Relaxed structures: Fm-3m SrF2(111) on R-3m RbHoSe2(0001)

2 cells of SrF2(111) on 2 of RbHoSe2(0001), with [10-1] along [11-20]; the film is strained by +2.3% and +2.3% in the plane and −1.9% along its normal. The learned potential PET-MAD placed the film on the substrate, for up to three pairs of terminations. DFT then relaxed up to 6 Å on each side of the interface, with the rest of the substrate held and the rest of the film rigid, and the same atoms of each slab alone.

The interface (24 F, 6 Ho, 6 Rb, 12 Se and 12 Sr atoms), relaxed in r2SCAN+rVV10:
60
Lattice="-2.0881 3.6167 0 -6.2643 -3.6167 0 0 0 56" pbc="T T F"
Rb -4.193 -0.014 6.572
Se -6.276 -1.213 8.693
Se -4.167 2.416 8.688
Ho -4.196 -2.423 10.263
Ho -2.076 1.21 10.254
Se -4.176 0 11.837
Se 0 0 11.837
Rb -6.264 -1.206 14.234
Rb -2.088 -1.206 14.234
Se -4.176 -2.411 16.632
Se -2.088 1.206 16.632
Ho -4.176 0 18.184
Ho 0 0 18.184
Se -6.264 -1.206 19.736
Se -2.088 -1.206 19.736
Rb -4.176 -2.411 22.133
Rb -2.088 1.206 22.133
Se -0.009 0 24.527
Se -4.173 0.006 24.562
Ho -6.291 -1.215 26.074
Ho -2.067 -1.188 26.105
Se -4.216 -2.428 27.611
Se -2.056 1.23 27.677
Rb -4.208 -0.009 29.63
F -2.107 -1.199 31.489
F -6.141 -1.116 31.65
Sr -1.987 1.283 32.177
Sr -4.144 -2.374 32.358
F -6.237 -3.582 33.048
F -4.08 0.074 33.069
F -2.014 1.268 34.687
F -4.12 -2.359 34.761
Sr -6.215 -3.568 35.51
Sr -4.097 0.065 35.517
F -6.2 -1.149 36.305
F -2.024 -1.149 36.305
F -6.203 -3.559 37.991
F -4.114 0.057 37.991
Sr -6.202 -1.148 38.783
Sr -2.026 -1.148 38.783
F -4.112 -2.355 39.575
F -2.024 1.262 39.575
F -6.203 -1.148 41.261
F -2.026 -1.148 41.261
Sr -4.114 -2.354 42.053
Sr -2.026 1.263 42.053
F -6.2 -3.56 42.845
F -4.112 0.056 42.845
F -4.114 -2.354 44.532
F -2.026 1.263 44.532
Sr -6.199 -3.555 45.326
Sr -4.111 0.062 45.326
F -6.201 -1.149 46.125
F -2.024 -1.149 46.125
F -6.202 -3.562 47.782
F -4.113 0.055 47.782
Sr -6.199 -1.151 48.577
Sr -2.022 -1.151 48.577
F -4.112 -2.358 49.34
F -2.024 1.258 49.34

The strained slab of Fm-3m SrF2(111) alone (24 F and 12 Sr atoms), relaxed in r2SCAN+rVV10:
36
Lattice="-2.0881 3.6167 0 -6.2643 -3.6167 0 0 0 32" pbc="T T F"
F -6.209 -1.144 7.076
F -2.033 -1.144 7.076
Sr -4.123 -2.348 7.839
Sr -2.035 1.268 7.839
F -6.211 -3.554 8.638
F -4.122 0.063 8.638
F -4.122 -2.348 10.291
F -2.034 1.269 10.291
Sr -6.212 -3.553 11.095
Sr -4.124 0.064 11.095
F -6.211 -1.141 11.889
F -2.034 -1.141 11.889
F -6.213 -3.551 13.575
F -4.125 0.066 13.575
Sr -6.212 -1.14 14.367
Sr -2.036 -1.14 14.367
F -4.122 -2.346 15.159
F -2.034 1.27 15.159
F -6.213 -1.14 16.845
F -2.037 -1.14 16.845
Sr -4.124 -2.346 17.637
Sr -2.036 1.271 17.637
F -6.211 -3.552 18.429
F -4.122 0.065 18.429
F -4.125 -2.345 20.115
F -2.037 1.271 20.115
Sr -6.21 -3.547 20.909
Sr -4.121 0.07 20.909
F -6.211 -1.141 21.709
F -2.035 -1.141 21.709
F -6.212 -3.554 23.365
F -4.124 0.063 23.365
Sr -6.209 -1.143 24.16
Sr -2.033 -1.143 24.16
F -4.123 -2.35 24.924
F -2.035 1.266 24.924
